Relaxed structures: YIr2P2

In YIr2P2, every Ir atom was replaced by Ni, Rh or Pt. Each began in the structure of YIr2P2, and the atoms and the lattice relaxed within its symmetry.

YIr2P2 (P4/nmm), relaxed in PBEsol (Quantum ESPRESSO):
{"group": "P4/nmm", "origin": 2, "cell": {"a": 4.075, "c": 9.495}, "sites": [["Ir", "2a", 0.25, 0.75, 0], ["Ir", "2c", 0.25, 0.25, 0.3839], ["P", "2b", 0.25, 0.75, 0.5], ["P", "2c", 0.25, 0.25, 0.1404], ["Y", "2c", 0.25, 0.25, 0.7432]]}

YIr2P2 (P4/nmm), relaxed in LDA (VASP):
{"group": "P4/nmm", "origin": 2, "cell": {"a": 4.064, "c": 9.472}, "sites": [["Ir", "2a", 0.25, 0.75, 0], ["Ir", "2c", 0.25, 0.25, 0.3834], ["P", "2b", 0.25, 0.75, 0.5], ["P", "2c", 0.25, 0.25, 0.1404], ["Y", "2c", 0.25, 0.25, 0.7436]]}

YIr2P2 (P4/nmm), relaxed in rMS-RPBEl (VASP):
{"group": "P4/nmm", "origin": 2, "cell": {"a": 4.088, "c": 9.558}, "sites": [["Ir", "2a", 0.25, 0.75, 0], ["Ir", "2c", 0.25, 0.25, 0.384], ["P", "2b", 0.25, 0.75, 0.5], ["P", "2c", 0.25, 0.25, 0.1403], ["Y", "2c", 0.25, 0.25, 0.7439]]}

YNi2P2 (P4/nmm), relaxed in r2SCAN (VASP):
{"group": "P4/nmm", "origin": 2, "cell": {"a": 3.972, "c": 8.978}, "sites": [["Ni", "2a", 0.25, 0.75, 0], ["Ni", "2c", 0.25, 0.25, 0.3834], ["P", "2b", 0.25, 0.75, 0.5], ["P", "2c", 0.25, 0.25, 0.1304], ["Y", "2c", 0.25, 0.25, 0.7479]]}

YNi2P2 (P4/nmm), relaxed in PBEsol (Quantum ESPRESSO):
{"group": "P4/nmm", "origin": 2, "cell": {"a": 3.938, "c": 8.95}, "sites": [["Ni", "2a", 0.25, 0.75, 0], ["Ni", "2c", 0.25, 0.25, 0.3818], ["P", "2b", 0.25, 0.75, 0.5], ["P", "2c", 0.25, 0.25, 0.1305], ["Y", "2c", 0.25, 0.25, 0.7477]]}

YNi2P2 (P4/nmm), relaxed in LDA (VASP):
{"group": "P4/nmm", "origin": 2, "cell": {"a": 3.915, "c": 8.876}, "sites": [["Ni", "2a", 0.25, 0.75, 0], ["Ni", "2c", 0.25, 0.25, 0.3816], ["P", "2b", 0.25, 0.75, 0.5], ["P", "2c", 0.25, 0.25, 0.1301], ["Y", "2c", 0.25, 0.25, 0.7481]]}

YNi2P2 (P4/nmm), relaxed in rMS-RPBEl (VASP):
{"group": "P4/nmm", "origin": 2, "cell": {"a": 3.971, "c": 9.017}, "sites": [["Ni", "2a", 0.25, 0.75, 0], ["Ni", "2c", 0.25, 0.25, 0.3828], ["P", "2b", 0.25, 0.75, 0.5], ["P", "2c", 0.25, 0.25, 0.1303], ["Y", "2c", 0.25, 0.25, 0.748]]}

YRh2P2 (P4/nmm), relaxed in PBEsol (Quantum ESPRESSO):
{"group": "P4/nmm", "origin": 2, "cell": {"a": 4.06, "c": 9.439}, "sites": [["P", "2b", 0.25, 0.75, 0.5], ["P", "2c", 0.25, 0.25, 0.1392], ["Rh", "2a", 0.25, 0.75, 0], ["Rh", "2c", 0.25, 0.25, 0.3841], ["Y", "2c", 0.25, 0.25, 0.7424]]}

YRh2P2 (P4/nmm), relaxed in LDA (VASP):
{"group": "P4/nmm", "origin": 2, "cell": {"a": 4.039, "c": 9.388}, "sites": [["P", "2b", 0.25, 0.75, 0.5], ["P", "2c", 0.25, 0.25, 0.1392], ["Rh", "2a", 0.25, 0.75, 0], ["Rh", "2c", 0.25, 0.25, 0.384], ["Y", "2c", 0.25, 0.25, 0.7427]]}

YRh2P2 (P4/nmm), relaxed in rMS-RPBEl (VASP):
{"group": "P4/nmm", "origin": 2, "cell": {"a": 4.08, "c": 9.525}, "sites": [["P", "2b", 0.25, 0.75, 0.5], ["P", "2c", 0.25, 0.25, 0.14], ["Rh", "2a", 0.25, 0.75, 0], ["Rh", "2c", 0.25, 0.25, 0.3853], ["Y", "2c", 0.25, 0.25, 0.7429]]}

YPt2P2 (P4/nmm), unstable to distortion according to a learned potential, relaxed in PBEsol (Quantum ESPRESSO):
{"group": "P4/nmm", "origin": 2, "cell": {"a": 4.246, "c": 9.275}, "sites": [["P", "2b", 0.25, 0.75, 0.5], ["P", "2c", 0.25, 0.25, 0.1311], ["Pt", "2a", 0.25, 0.75, 0], ["Pt", "2c", 0.25, 0.25, 0.3817], ["Y", "2c", 0.25, 0.25, 0.7449]]}

YPt2P2 (P4/nmm), unstable to distortion according to a learned potential, relaxed in LDA (VASP):
{"group": "P4/nmm", "origin": 2, "cell": {"a": 4.234, "c": 9.24}, "sites": [["P", "2b", 0.25, 0.75, 0.5], ["P", "2c", 0.25, 0.25, 0.131], ["Pt", "2a", 0.25, 0.75, 0], ["Pt", "2c", 0.25, 0.25, 0.3816], ["Y", "2c", 0.25, 0.25, 0.7451]]}

YPt2P2 (P4/nmm), unstable to distortion according to a learned potential, relaxed in rMS-RPBEl (VASP):
{"group": "P4/nmm", "origin": 2, "cell": {"a": 4.266, "c": 9.331}, "sites": [["P", "2b", 0.25, 0.75, 0.5], ["P", "2c", 0.25, 0.25, 0.1309], ["Pt", "2a", 0.25, 0.75, 0], ["Pt", "2c", 0.25, 0.25, 0.3825], ["Y", "2c", 0.25, 0.25, 0.7459]]}

YNi2P2 (P4/nmm), held on the lattice of YIr2P2, relaxed in r2SCAN (VASP):
{"group": "P4/nmm", "origin": 2, "cell": {"a": 4.11, "c": 9.522}, "sites": [["Ni", "2a", 0.25, 0.75, 0], ["Ni", "2c", 0.25, 0.25, 0.3872], ["P", "2b", 0.25, 0.75, 0.5], ["P", "2c", 0.25, 0.25, 0.1298], ["Y", "2c", 0.25, 0.25, 0.7469]]}

YNi2P2 (P4/nmm), held on the lattice of YIr2P2, relaxed in PBEsol (Quantum ESPRESSO):
{"group": "P4/nmm", "origin": 2, "cell": {"a": 4.075, "c": 9.494}, "sites": [["Ni", "2a", 0.25, 0.75, 0], ["Ni", "2c", 0.25, 0.25, 0.3844], ["P", "2b", 0.25, 0.75, 0.5], ["P", "2c", 0.25, 0.25, 0.1297], ["Y", "2c", 0.25, 0.25, 0.7475]]}

YNi2P2 (P4/nmm), held on the lattice of YIr2P2, relaxed in LDA (VASP):
{"group": "P4/nmm", "origin": 2, "cell": {"a": 4.064, "c": 9.472}, "sites": [["Ni", "2a", 0.25, 0.75, 0], ["Ni", "2c", 0.25, 0.25, 0.3845], ["P", "2b", 0.25, 0.75, 0.5], ["P", "2c", 0.25, 0.25, 0.129], ["Y", "2c", 0.25, 0.25, 0.748]]}

YNi2P2 (P4/nmm), held on the lattice of YIr2P2, relaxed in rMS-RPBEl (VASP):
{"group": "P4/nmm", "origin": 2, "cell": {"a": 4.088, "c": 9.558}, "sites": [["Ni", "2a", 0.25, 0.75, 0], ["Ni", "2c", 0.25, 0.25, 0.3858], ["P", "2b", 0.25, 0.75, 0.5], ["P", "2c", 0.25, 0.25, 0.13], ["Y", "2c", 0.25, 0.25, 0.7482]]}
